Relaxed point defects in YCsO2 (P63/mmc)

Each is one defect in a periodic cell, named by the atoms that it adds and removes. Nearby atoms may have rearranged, and its site needn't be the most stable one. Unless it was free, the lattice is the bulk crystal's, which may come from another functional.

O in place of one Y atom (Cs18O37Y17, charge +1, atomic moments summing to 1.7 μB), loosely relaxed in r2SCAN:
72
Lattice="10.6029 0 0 5.3015 9.1824 0 0 0 13.6571" pbc="T T T"
Y 10.595 6.11 0.016
Y 12.096 9.178 0.01
O 9.742 0.133 0.058
Y 8.842 3.151 0.135
O 14.249 8.462 0.875
O 3.545 2.033 1.117
O 7.049 1.999 1.105
O 5.277 5.103 1.103
O 8.814 5.107 1.13
O 12.415 5.166 1.096
O 7.27 7.983 1.24
O 10.571 8.161 1.15
O 10.602 2.359 1.356
Cs 1.766 1.036 3.365
Cs 5.296 1.041 3.441
Cs 8.871 1.061 3.424
Cs 3.537 4.092 3.385
Cs 7.077 4.102 3.441
Cs 5.33 7.158 3.393
Cs 10.63 4.15 3.507
Cs 8.864 7.15 3.477
Cs 12.395 7.167 3.498
O 3.544 2.033 5.691
O 7.095 2.037 5.69
O 10.613 2.041 5.7
O 5.323 5.112 5.683
O 8.85 5.105 5.722
O 12.379 5.123 5.699
O 10.623 8.148 5.697
O 7.082 8.153 5.699
O 14.154 8.163 5.681
Y 0.019 0 6.832
Y 3.541 0.001 6.83
Y 7.094 0 6.822
Y 1.781 3.056 6.822
Y 5.318 3.058 6.793
Y 8.858 3.054 6.834
Y 3.555 6.124 6.819
Y 7.081 6.128 6.839
Y 10.62 6.122 6.85
O 1.781 1.027 7.945
O 5.333 1.024 7.932
O 3.548 4.084 7.913
O 7.083 4.06 7.944
O 5.311 7.142 7.948
O 8.852 1.015 7.962
O 10.625 4.076 7.963
O 8.851 7.148 7.957
O 12.393 7.145 7.955
Cs 5.322 5.037 10.143
Cs 3.575 2.047 10.18
Cs 7.102 2.011 10.155
Cs 8.836 5.082 10.241
Cs 12.374 5.074 10.215
Cs 10.592 8.145 10.193
Cs 14.167 8.113 10.247
Cs 10.642 2.008 10.329
Cs 7.054 8.165 10.347
O 5.322 6.762 12.328
O 2.039 1.214 12.39
O 5.299 1.019 12.499
O 3.532 4.083 12.529
O 8.837 7.134 12.537
O 7.119 3.989 12.557
O 10.561 4.065 12.569
O 12.356 7.184 12.575
O 8.909 0.828 12.78
Y 3.556 6.024 13.527
Y 3.434 0.042 13.584
Y 5.29 3.063 13.648
Y 7.04 6.075 13.579
Y 1.763 3.032 13.652

O in place of one Y atom (Cs18O37Y17, charge -1), loosely relaxed in r2SCAN:
72
Lattice="10.6029 0 0 5.3015 9.1824 0 0 0 13.6571" pbc="T T T"
Y 8.885 3.035 0.008
Y 12.331 3.034 0.006
Y 10.606 6.152 0.046
O 5.304 4.996 1.125
O 8.804 5.178 1.113
O 12.407 5.179 1.113
O 10.61 8.199 1.125
O 3.54 2.004 1.153
O 7.074 2.006 1.152
O 6.564 7.976 1.25
O 14.604 7.981 1.249
O 5.289 8.765 1.179
O 10.608 2.471 1.292
Cs 1.715 1.031 3.29
Cs 8.891 1.03 3.302
Cs 5.305 1.03 3.391
Cs 3.52 4.07 3.357
Cs 7.091 4.072 3.365
Cs 10.606 4.176 3.425
Cs 8.802 7.181 3.414
Cs 12.404 7.18 3.412
Cs 5.3 7.075 3.66
O 3.531 2.034 5.685
O 7.068 2.036 5.685
O 10.601 2.035 5.693
O 5.3 5.085 5.74
O 8.822 5.13 5.707
O 12.379 5.129 5.707
O 10.6 8.14 5.672
O 7.069 8.152 5.723
O 14.134 8.153 5.724
Y 3.521 0.002 6.814
Y 7.078 0.003 6.811
Y 5.3 3.051 6.79
Y 8.844 3.054 6.809
Y 12.361 3.054 6.808
Y 10.602 6.119 6.822
Y 10.603 0.011 6.874
Y 7.075 6.121 6.871
Y 14.127 6.119 6.868
O 1.774 1.028 7.926
O 5.302 0.995 7.909
O 8.827 1.027 7.927
O 3.514 4.07 7.917
O 7.089 4.07 7.918
O 10.602 4.087 7.938
O 5.299 7.144 7.955
O 8.849 7.146 7.962
O 12.357 7.148 7.962
Cs 5.298 5.039 10.148
Cs 3.544 2.041 10.168
Cs 7.051 2.041 10.174
Cs 10.595 8.151 10.172
Cs 8.823 5.092 10.252
Cs 12.374 5.089 10.251
Cs 10.599 2 10.436
Cs 7.027 8.172 10.431
Cs 14.164 8.168 10.395
O 5.305 6.711 12.3
O 2.078 1.203 12.394
O 8.54 1.206 12.391
O 5.311 0.981 12.527
O 3.55 4.054 12.542
O 7.058 4.056 12.541
O 10.607 4.131 12.494
O 8.783 7.198 12.592
O 12.426 7.195 12.583
Y 3.56 0.098 13.551
Y 7.072 0.094 13.552
Y 5.308 3.067 13.629
Y 3.611 6.038 13.561
Y 6.994 6.037 13.567

O in place of one Y atom (Cs18O37Y17, charge -3), loosely relaxed in r2SCAN:
72
Lattice="10.6029 0 0 5.3015 9.1824 0 0 0 13.6571" pbc="T T T"
Y 10.604 6.057 0.034
O 10.575 1.516 0.634
O 8.82 5.068 1.078
O 12.381 5.076 1.083
O 10.602 8.103 1.101
O 3.528 2 1.175
O 7.072 2.004 1.168
O 5.3 5.043 1.155
O 13.829 7.932 1.243
O 7.377 7.929 1.251
O 10.625 2.651 1.605
Cs 5.311 7.185 3.123
Cs 8.89 0.993 3.198
Cs 1.745 0.994 3.263
Cs 5.314 1 3.349
Cs 3.519 4.088 3.319
Cs 7.102 4.085 3.328
Cs 8.869 7.131 3.377
Cs 12.357 7.131 3.374
Cs 10.613 4.201 3.639
O 3.529 2.034 5.68
O 7.079 2.036 5.678
O 10.608 2.052 5.718
O 5.306 5.096 5.674
O 8.841 5.1 5.747
O 10.606 8.149 5.727
O 7.077 8.161 5.702
O 14.137 8.161 5.701
O 12.372 5.1 5.751
Y 1.772 3.046 6.848
Y 8.839 3.046 6.841
Y 5.306 3.057 6.78
Y 3.546 6.126 6.8
Y 7.066 6.126 6.803
Y 5.305 9.177 6.814
Y 8.833 9.176 6.815
Y 12.382 9.177 6.807
Y 10.608 6.133 6.871
O 1.776 1.013 7.924
O 5.305 1.015 7.886
O 8.836 1.014 7.92
O 3.545 4.079 7.901
O 7.069 4.08 7.902
O 5.306 7.134 7.912
O 10.607 4.077 7.969
O 8.835 7.141 7.956
O 12.381 7.142 7.953
Cs 3.572 2.025 10.206
Cs 7.02 2.025 10.195
Cs 5.297 5.028 10.207
Cs 8.819 5.05 10.277
Cs 12.375 5.046 10.286
Cs 10.595 8.148 10.309
Cs 7.028 8.139 10.408
Cs 14.158 8.137 10.376
Cs 10.595 1.921 10.514
O 2.144 1.148 12.309
O 8.454 1.148 12.297
O 5.299 6.738 12.34
O 8.846 7.086 12.447
O 12.357 7.084 12.442
O 5.3 0.987 12.545
O 3.528 4.006 12.531
O 7.07 4.005 12.528
O 10.604 4.026 12.501
Y 1.772 2.957 13.631
Y 5.298 3.008 13.606
Y 8.824 2.966 13.625
Y 3.552 6.121 13.626
Y 7.049 6.122 13.628
Y 8.787 9.129 13.631
Y 12.419 9.129 13.62

O in place of one Y atom (Cs18O37Y17, charge -2, atomic moments summing to 0.9 μB), loosely relaxed in r2SCAN:
72
Lattice="10.6029 0 0 5.3015 9.1824 0 0 0 13.6571" pbc="T T T"
Y 10.603 6.073 0.024
Y 8.803 9.129 0.025
Y 12.394 9.122 0.024
O 10.584 1.473 0.454
O 5.298 5.061 1.147
O 8.832 5.066 1.086
O 12.375 5.065 1.078
O 10.604 8.131 1.105
O 3.523 2.028 1.158
O 7.078 2.029 1.158
O 13.829 7.948 1.262
O 7.375 7.952 1.266
O 10.616 2.491 1.498
Cs 5.312 7.168 3.166
Cs 1.776 0.976 3.324
Cs 8.857 0.975 3.276
Cs 3.53 4.083 3.343
Cs 5.309 0.998 3.399
Cs 7.085 4.084 3.355
Cs 8.869 7.113 3.407
Cs 12.347 7.11 3.41
Cs 10.609 4.137 3.587
O 3.527 2.017 5.684
O 7.078 2.02 5.681
O 10.608 2.031 5.703
O 5.305 5.083 5.68
O 8.847 5.08 5.734
O 12.363 5.08 5.733
O 10.605 8.147 5.739
O 7.077 8.154 5.709
O 14.136 8.153 5.704
Y 1.768 3.034 6.841
Y 5.304 3.047 6.784
Y 8.842 3.031 6.834
Y 3.546 6.114 6.801
Y 7.062 6.115 6.805
Y 5.303 9.164 6.825
Y 8.83 9.162 6.831
Y 12.384 9.163 6.819
Y 10.607 6.115 6.861
O 1.772 1.007 7.936
O 5.307 1.012 7.908
O 8.837 1.005 7.937
O 3.539 4.065 7.904
O 7.072 4.062 7.907
O 5.303 7.12 7.917
O 10.605 4.063 7.968
O 8.834 7.122 7.953
O 12.382 7.126 7.953
Cs 3.566 2.021 10.178
Cs 7.033 2.018 10.175
Cs 5.296 5.043 10.221
Cs 8.826 5.08 10.234
Cs 12.375 5.076 10.237
Cs 10.594 8.148 10.304
Cs 10.607 1.97 10.42
Cs 7.037 8.139 10.388
Cs 14.158 8.129 10.352
O 2.118 1.163 12.322
O 8.499 1.173 12.328
O 5.305 6.78 12.358
O 3.527 4.026 12.526
O 7.074 4.027 12.525
O 10.601 4.063 12.495
O 8.845 7.115 12.475
O 12.357 7.118 12.468
O 5.308 0.997 12.553
Y 1.808 3.037 13.599
Y 5.299 3.023 13.617
Y 8.783 3.057 13.606
Y 3.561 6.15 13.625
Y 7.037 6.157 13.635

Cs in place of one O atom (Cs19O35Y18, charge +1), loosely relaxed in r2SCAN:
72
Lattice="10.6029 0 0 5.3015 9.1824 0 0 0 13.6571" pbc="T T T"
Y 3.534 0.009 0.026
Y 7.068 0.008 0.022
Y 10.604 6.117 0.007
O 3.518 2.106 1.014
O 7.093 2.106 1.017
O 8.812 5.011 1.011
O 12.396 5.021 1.016
O 6.971 8.18 1.016
O 14.233 8.178 1.019
O 5.303 5.106 1.08
O 10.606 8.162 1.127
Cs 10.605 2.056 1.473
Cs 5.304 0.988 3.442
Cs 3.532 4.034 3.364
Cs 7.081 4.025 3.362
Cs 8.83 7.087 3.432
Cs 12.378 7.101 3.427
Cs 5.302 7.167 3.382
Cs 1.89 0.928 3.8
Cs 8.706 0.928 3.81
Cs 10.605 4.144 3.887
O 5.303 5.106 5.726
O 10.608 8.164 5.749
O 3.541 2.043 5.773
O 7.066 2.043 5.779
O 10.599 2.041 5.811
O 8.836 5.105 5.782
O 12.371 5.114 5.774
O 7.075 8.159 5.773
O 14.127 8.161 5.773
Y 5.303 3.074 6.826
Y 3.545 6.12 6.829
Y 7.062 6.121 6.832
Y 1.787 3.065 6.913
Y 8.817 3.066 6.921
Y 10.604 6.15 6.902
Y 5.301 9.175 6.902
Y 8.859 9.174 6.889
Y 12.35 9.174 6.894
O 1.775 1.023 8.002
O 5.304 1.025 7.995
O 8.835 1.019 8.011
O 3.537 4.088 7.973
O 7.07 4.087 7.981
O 10.608 4.099 8.003
O 5.304 7.151 7.974
O 8.839 7.156 7.995
O 12.372 7.154 7.999
Cs 3.559 2.033 10.164
Cs 7.036 2.029 10.167
Cs 10.603 2.073 10.218
Cs 5.293 5.107 10.155
Cs 8.837 5.144 10.176
Cs 12.371 5.145 10.17
Cs 7.095 8.167 10.157
Cs 14.103 8.165 10.16
Cs 10.599 8.169 10.336
O 3.635 4.152 12.401
O 6.965 4.157 12.393
O 5.304 7.008 12.391
O 10.607 4.044 12.533
O 5.305 1.016 12.553
O 1.698 1.064 12.586
O 8.909 1.065 12.583
O 8.834 7.153 12.576
O 12.375 7.156 12.573
Y 2.014 3.202 13.332
Y 8.585 3.2 13.318
Y 5.302 8.879 13.308
Y 5.304 3.059 13.639
Y 7.075 6.12 13.653
Y 14.133 6.123 13.654

Cs in place of one O atom (Cs19O35Y18, charge +3), relaxed in r2SCAN:
72
Lattice="10.6029 0 0 5.3015 9.1824 0 0 0 13.6571" pbc="T T T"
Y 3.525 0.006 0.029
Y 7.079 0.004 0.028
Y 5.301 3.06 0.006
Y 3.534 6.121 0.005
Y 7.07 6.122 0.004
Y 10.604 6.109 0.03
O 3.457 2.121 1.033
O 7.147 2.12 1.031
O 8.806 4.996 1.031
O 12.402 4.994 1.032
O 6.962 8.19 1.031
O 14.246 8.19 1.032
O 5.303 5.102 1.106
O 10.601 8.16 1.153
Cs 10.597 2.042 1.442
Cs 5.306 1.033 3.417
Cs 3.527 4.078 3.37
Cs 7.091 4.075 3.369
Cs 8.833 7.143 3.419
Cs 12.384 7.141 3.417
Cs 5.307 7.165 3.371
Cs 1.9 0.953 3.886
Cs 8.715 0.952 3.888
Cs 10.609 4.227 3.884
O 10.602 2.039 5.734
O 5.302 5.101 5.711
O 10.604 8.162 5.736
O 3.542 2.03 5.755
O 7.063 2.028 5.756
O 8.843 5.109 5.754
O 12.364 5.111 5.754
O 7.079 8.163 5.755
O 14.125 8.164 5.757
Y 5.303 3.072 6.817
Y 3.545 6.117 6.816
Y 7.062 6.117 6.816
Y 1.787 3.071 6.914
Y 8.818 3.071 6.913
Y 10.603 6.154 6.907
Y 5.303 9.162 6.914
Y 8.864 9.167 6.906
Y 12.343 9.167 6.909
O 1.767 1.023 7.992
O 5.301 1.019 7.995
O 8.84 1.023 7.994
O 3.529 4.078 7.955
O 7.078 4.079 7.957
O 10.605 4.079 7.991
O 8.84 7.145 7.995
O 12.369 7.143 7.995
O 5.304 7.15 7.956
Cs 7.036 2.018 10.149
Cs 5.299 5.097 10.141
Cs 8.835 5.129 10.149
Cs 14.105 8.142 10.149
Cs 3.556 2.019 10.151
Cs 10.599 2.036 10.206
Cs 12.363 5.128 10.151
Cs 7.093 8.144 10.15
Cs 10.6 8.158 10.361
O 3.67 4.159 12.4
O 6.936 4.158 12.401
O 5.302 6.988 12.4
O 5.303 1.019 12.599
O 1.678 1.072 12.601
O 8.921 1.069 12.595
O 10.605 3.976 12.601
O 8.839 7.143 12.597
O 12.37 7.143 12.599
Y 2.043 3.22 13.293
Y 8.563 3.217 13.292
Y 5.301 8.866 13.291

Cs in place of one O atom (Cs19O35Y18, charge +2, atomic moments summing to 0.4 μB), relaxed in r2SCAN:
72
Lattice="10.6029 0 0 5.3015 9.1824 0 0 0 13.6571" pbc="T T T"
Y 3.529 0.008 0.022
Y 7.075 0.007 0.021
Y 10.604 6.114 0.015
O 3.484 2.117 1.014
O 7.126 2.119 1.012
O 8.807 5.003 1.013
O 12.401 5.008 1.019
O 6.964 8.187 1.009
O 14.245 8.185 1.013
O 5.304 5.105 1.084
O 10.603 8.164 1.131
Cs 10.59 2.019 1.459
Cs 5.304 1.006 3.444
Cs 3.539 4.062 3.368
Cs 7.079 4.058 3.364
Cs 8.825 7.112 3.432
Cs 12.376 7.121 3.428
Cs 5.31 7.176 3.371
Cs 1.902 0.949 3.852
Cs 8.702 0.946 3.859
Cs 10.609 4.163 3.901
O 5.302 5.105 5.713
O 10.606 8.163 5.74
O 3.539 2.043 5.775
O 7.067 2.042 5.777
O 10.601 2.041 5.809
O 8.84 5.104 5.768
O 12.369 5.109 5.766
O 7.074 8.165 5.767
O 14.13 8.165 5.767
Y 5.302 3.076 6.823
Y 3.546 6.118 6.822
Y 7.059 6.118 6.82
Y 1.785 3.068 6.922
Y 8.82 3.068 6.925
Y 10.605 6.152 6.901
Y 5.301 9.17 6.916
Y 8.863 9.171 6.896
Y 12.344 9.169 6.901
O 1.78 1.019 8.006
O 5.303 1.024 8.002
O 8.828 1.017 8.011
O 3.536 4.088 7.977
O 7.071 4.088 7.978
O 10.606 4.099 8.008
O 5.304 7.145 7.973
O 8.837 7.147 7.995
O 12.373 7.146 8
Cs 14.115 8.149 10.148
Cs 7.086 8.151 10.144
Cs 3.553 2.029 10.159
Cs 7.042 2.03 10.158
Cs 10.6 2.046 10.207
Cs 5.298 5.1 10.159
Cs 8.833 5.128 10.157
Cs 12.368 5.127 10.159
Cs 10.599 8.161 10.347
O 3.651 4.154 12.401
O 6.952 4.157 12.396
O 5.303 6.997 12.392
O 5.306 1.018 12.571
O 1.694 1.069 12.582
O 8.909 1.066 12.576
O 10.606 4.017 12.562
O 8.836 7.148 12.58
O 12.373 7.149 12.58
Y 2.026 3.213 13.309
Y 8.578 3.212 13.296
Y 5.302 8.878 13.286
Y 5.301 3.055 13.649
Y 7.075 6.124 13.652
Y 14.132 6.123 13.654

Cs in place of one Y atom (Cs19O36Y17, charge -2), relaxed in r2SCAN:
72
Lattice="10.6029 0 0 5.3015 9.1824 0 0 0 13.6571" pbc="T T T"
Cs 0.002 0.001 0.016
Y 10.604 6.123 0
O 8.848 5.108 1.097
O 12.362 5.108 1.096
O 10.604 8.152 1.096
O 3.545 2.045 1.19
O 7.061 2.046 1.189
O 5.302 5.09 1.19
O 10.604 2.461 1.282
O 7.433 7.951 1.282
O 13.774 7.952 1.285
Cs 8.852 1.02 3.339
Cs 5.307 7.159 3.334
Cs 1.766 1.022 3.355
Cs 5.309 1.009 3.379
Cs 3.526 4.094 3.38
Cs 7.089 4.094 3.383
Cs 10.61 4.129 3.415
Cs 8.881 7.124 3.416
Cs 12.335 7.122 3.418
O 3.526 2.035 5.688
O 7.078 2.035 5.687
O 10.604 2.039 5.711
O 5.302 5.11 5.686
O 8.837 5.1 5.742
O 12.37 5.1 5.743
O 7.069 8.163 5.71
O 10.603 8.161 5.743
O 14.139 8.163 5.709
Y 0.002 0 6.826
Y 3.533 0 6.827
Y 7.072 0 6.825
Y 1.767 3.058 6.828
Y 5.303 3.061 6.805
Y 8.839 3.058 6.827
Y 3.537 6.124 6.824
Y 7.069 6.124 6.826
Y 10.604 6.121 6.841
O 1.768 1.019 7.942
O 5.304 1.023 7.908
O 8.839 1.019 7.94
O 3.538 4.081 7.908
O 7.069 4.081 7.909
O 5.303 7.144 7.94
O 10.605 4.074 7.963
O 8.831 7.146 7.963
O 12.38 7.146 7.962
Cs 3.567 2.058 10.233
Cs 7.032 2.056 10.236
Cs 5.298 5.058 10.236
Cs 10.599 2.025 10.326
Cs 8.817 5.087 10.268
Cs 12.382 5.088 10.269
Cs 7.056 8.162 10.321
Cs 10.6 8.174 10.272
Cs 14.141 8.161 10.305
O 2.124 1.227 12.367
O 8.484 1.227 12.37
O 5.305 6.733 12.371
O 10.606 4.095 12.461
O 8.849 7.135 12.46
O 12.362 7.136 12.46
O 5.303 1.033 12.553
O 3.548 4.076 12.554
O 7.059 4.075 12.553
Y 3.557 0.002 13.653
Y 7.049 0 13.652
Y 1.779 3.08 13.654
Y 5.304 3.063 13.653
Y 8.826 3.081 13.653
Y 3.524 6.104 13.652
Y 7.083 6.103 13.653

Cs in place of one Y atom (Cs19O36Y17, charge -1, atomic moments summing to 0.9 μB), relaxed in r2SCAN:
72
Lattice="10.6029 0 0 5.3015 9.1824 0 0 0 13.6571" pbc="T T T"
Cs 10.602 0.001 0.008
Y 7.101 6.095 0.011
Y 10.602 6.121 -0.001
Y 14.11 6.085 0.002
Y 8.879 9.179 0.006
O 8.849 5.098 1.102
O 12.364 5.103 1.105
O 10.611 8.153 1.104
O 3.544 2.049 1.165
O 7.062 2.046 1.166
O 5.301 5.095 1.165
O 10.609 2.412 1.278
O 7.414 7.967 1.288
O 13.809 7.972 1.277
Cs 1.776 1.025 3.39
Cs 5.308 1.017 3.4
Cs 8.844 1.026 3.381
Cs 3.536 4.086 3.406
Cs 7.083 4.087 3.407
Cs 10.61 4.11 3.444
Cs 5.31 7.142 3.376
Cs 8.881 7.121 3.448
Cs 12.347 7.124 3.445
O 3.526 2.036 5.691
O 7.077 2.035 5.689
O 10.604 2.037 5.709
O 5.301 5.109 5.69
O 8.84 5.097 5.739
O 12.368 5.099 5.737
O 7.065 8.166 5.706
O 10.605 8.162 5.739
O 14.141 8.165 5.705
Y 0.001 0 6.829
Y 7.074 0.001 6.827
Y 1.766 3.055 6.831
Y 5.304 3.059 6.806
Y 8.838 3.055 6.831
Y 3.537 6.128 6.821
Y 7.069 6.128 6.821
Y 10.603 6.124 6.847
Y 8.833 9.181 6.826
O 1.767 1.018 7.947
O 5.302 1.021 7.914
O 8.84 1.018 7.947
O 3.539 4.083 7.914
O 7.068 4.086 7.913
O 5.303 7.144 7.944
O 10.604 4.074 7.961
O 8.829 7.147 7.962
O 12.381 7.147 7.96
Cs 3.563 2.06 10.205
Cs 7.022 2.064 10.203
Cs 5.298 5.069 10.208
Cs 8.825 5.097 10.243
Cs 12.372 5.097 10.242
Cs 10.598 8.166 10.248
Cs 10.599 2.039 10.281
Cs 7.064 8.158 10.276
Cs 14.132 8.159 10.264
O 2.095 1.208 12.375
O 8.497 1.216 12.362
O 5.301 6.775 12.375
O 5.298 1.03 12.546
O 3.545 4.081 12.546
O 7.06 4.085 12.549
O 10.607 4.088 12.486
O 8.847 7.136 12.485
O 12.365 7.134 12.485
Y 7.028 0.005 13.644
Y 1.799 3.096 13.648
Y 8.807 3.089 13.639
Y 5.307 3.063 13.652

Y in place of one O atom (Cs18O35Y19, charge +1, atomic moments summing to 1.1 μB), loosely relaxed in r2SCAN:
72
Lattice="10.6029 0 0 5.3015 9.1824 0 0 0 13.6571" pbc="T T T"
O 3.54 2.013 1.027
O 7.035 2.019 1.017
O 8.677 5.02 0.986
O 10.579 8.142 1.031
O 12.446 5.029 1.06
O 5.277 5.075 1.067
O 7.035 8.117 1.067
O 14.119 8.122 1.076
Y 10.543 4.147 1.557
Cs 5.326 0.979 3.426
Cs 3.545 4.02 3.387
Cs 7.122 4.04 3.403
Cs 8.863 7.069 3.388
Cs 12.385 7.101 3.376
Cs 1.799 0.966 3.484
Cs 8.835 0.97 3.484
Cs 5.312 7.099 3.467
Cs 10.693 4.122 4.352
O 3.539 2.021 5.732
O 7.102 2.02 5.733
O 5.324 5.081 5.741
O 10.623 8.108 5.727
O 7.075 8.118 5.76
O 14.174 8.121 5.764
O 10.61 1.949 5.866
O 8.792 5.075 5.858
O 12.476 5.102 5.893
Y 5.324 3.036 6.824
Y 8.855 9.149 6.823
Y 12.395 9.148 6.823
Y 3.587 6.105 6.877
Y 7.072 6.1 6.867
Y 5.323 9.135 6.882
Y 1.847 3.001 6.97
Y 8.809 3.001 6.952
Y 10.628 6.155 6.956
O 5.32 0.988 7.931
O 1.819 0.983 8.014
O 8.828 0.979 8.017
O 3.587 4.024 8.017
O 7.068 4.031 8.012
O 10.627 4.061 8.01
O 5.331 7.115 8.012
O 8.865 7.14 8
O 12.38 7.148 8.009
Cs 7.028 1.994 10.147
Cs 3.57 2.001 10.186
Cs 10.601 2.014 10.218
Cs 5.294 5.087 10.205
Cs 8.826 5.094 10.178
Cs 12.385 5.089 10.195
Cs 7.066 8.147 10.221
Cs 14.129 8.139 10.224
Cs 10.602 8.175 10.177
O 3.579 4.081 12.438
O 6.96 4.072 12.41
O 1.72 0.966 12.518
O 5.281 0.985 12.511
O 8.83 0.958 12.492
O 5.263 7.137 12.517
O 12.367 7.142 12.472
O 8.788 7.154 12.468
O 10.574 4.042 12.76
Y 8.571 2.963 13.339
Y 1.96 2.97 13.386
Y 10.569 6.323 13.392
Y 5.274 3.03 13.618
Y 3.54 6.104 13.631
Y 6.993 6.111 13.617
Y 5.274 9.057 13.609
Y 8.806 9.168 13.642
Y 12.347 9.164 13.636

Y in place of one O atom (Cs18O35Y19, charge +3), loosely relaxed in r2SCAN:
72
Lattice="10.6029 0 0 5.3015 9.1824 0 0 0 13.6571" pbc="T T T"
O 5.293 5.112 1.047
O 12.365 5.13 1.028
O 10.543 8.182 0.998
O 14.117 8.161 1.026
O 7.046 2.058 1.062
O 8.805 5.094 1.061
O 7.002 8.07 1.106
O 3.52 2.248 1.159
Y 1.932 0.932 1.434
Cs 5.265 1.041 3.44
Cs 3.493 4.133 3.439
Cs 7.028 4.105 3.443
Cs 5.258 7.179 3.426
Cs 12.331 7.171 3.443
Cs 8.771 1.034 3.476
Cs 10.576 4.127 3.494
Cs 8.8 7.161 3.454
Cs 1.717 1.06 4.274
O 7.031 2.07 5.72
O 5.271 5.122 5.719
O 8.795 5.12 5.712
O 12.335 5.102 5.724
O 10.55 8.193 5.708
O 14.12 8.193 5.72
O 3.517 2.082 5.805
O 10.551 2.068 5.811
O 7.024 8.161 5.8
Y 7.035 0.026 6.81
Y 5.285 3.095 6.84
Y 8.783 3.092 6.849
Y 7.031 6.12 6.835
Y 10.566 6.138 6.811
Y 14.108 6.14 6.815
Y 8.85 9.176 6.93
Y 12.337 3.142 6.957
Y 15.817 9.174 6.951
O 12.334 7.164 7.927
O 1.739 1.038 8.015
O 5.279 1.03 7.981
O 8.785 1.033 7.989
O 3.5 4.12 7.993
O 7.038 4.101 7.96
O 10.569 4.122 7.989
O 5.256 7.154 7.989
O 8.817 7.158 7.979
Cs 3.522 2.062 10.138
Cs 12.342 5.152 10.144
Cs 10.619 8.145 10.095
Cs 7.039 8.15 10.124
Cs 14.076 8.151 10.138
Cs 7.041 2.05 10.185
Cs 10.568 2.056 10.188
Cs 5.283 5.105 10.184
Cs 8.81 5.102 10.177
O 3.57 4.135 12.44
O 5.272 7.095 12.443
O 8.842 7.057 12.422
O 5.333 1.041 12.451
O 8.814 1.051 12.513
O 7.061 4.068 12.524
O 10.564 4.068 12.525
O 12.344 7.155 12.527
O 1.737 1.047 12.916
Y 9.096 8.982 13.263
Y 12.428 3.357 13.387
Y 15.672 9.004 13.379
Y 7.063 0.01 13.63
Y 5.321 3.098 13.637
Y 8.714 3.124 13.588
Y 7.044 6.064 13.631
Y 10.595 6.095 13.635
Y 14.117 6.138 13.622

Y in place of one O atom (Cs18O35Y19, charge +5), relaxed in r2SCAN:
72
Lattice="10.6029 0 0 5.3015 9.1824 0 0 0 13.6571" pbc="T T T"
Y 5.297 3.061 0.014
Y 3.534 6.12 0.012
Y 7.069 6.125 0.013
Y 10.604 6.171 0.136
Y 8.874 9.162 0.113
Y 12.33 9.159 0.124
Y 10.625 1.982 0.639
O 6.943 8.149 1.022
O 14.26 8.134 1.028
O 3.5 2.145 1.051
O 7.075 2.139 1.069
O 12.465 5.042 1.055
O 5.302 5.101 1.067
O 8.744 5.057 1.068
O 10.598 8.166 1.195
Cs 3.546 4.092 3.432
Cs 7.061 4.093 3.448
Cs 5.305 7.143 3.415
Cs 5.306 1.033 3.535
Cs 8.83 7.144 3.539
Cs 12.383 7.144 3.539
Cs 1.803 1.01 3.689
Cs 8.806 1.009 3.683
Cs 10.607 4.122 3.673
O 3.516 2.007 5.691
O 7.088 2.006 5.694
O 10.601 2.04 5.669
O 5.302 5.101 5.69
O 8.874 5.099 5.693
O 12.331 5.102 5.688
O 7.085 8.196 5.693
O 10.603 8.161 5.747
O 14.117 8.197 5.691
Y 1.772 3.064 6.836
Y 5.302 3.068 6.787
Y 8.831 3.064 6.841
Y 3.542 6.118 6.78
Y 7.063 6.118 6.782
Y 5.301 9.177 6.836
Y 10.602 6.136 6.86
Y 8.85 9.174 6.86
Y 12.356 9.175 6.861
O 3.519 4.073 7.907
O 7.085 4.073 7.911
O 5.301 7.159 7.909
O 1.75 1.032 7.981
O 8.854 1.029 7.984
O 5.301 1.051 7.976
O 10.606 4.062 7.982
O 8.81 7.126 7.974
O 12.398 7.124 7.976
Cs 7.085 8.14 10.048
Cs 14.117 8.138 10.045
Cs 3.553 2.026 10.062
Cs 7.044 2.028 10.07
Cs 10.598 2.039 10.124
Cs 5.302 5.088 10.073
Cs 8.828 5.118 10.067
Cs 12.373 5.119 10.056
Cs 10.6 8.157 10.37
O 3.73 4.194 12.349
O 5.3 6.889 12.325
O 6.886 4.184 12.367
O 5.303 0.974 12.667
O 8.88 7.165 12.669
O 12.327 7.167 12.669
O 1.457 1.202 12.986
O 9.144 1.204 13.027
O 10.599 3.699 13.094
Y 5.297 8.631 13.338
Y 2.233 3.336 13.402
Y 8.372 3.329 13.445
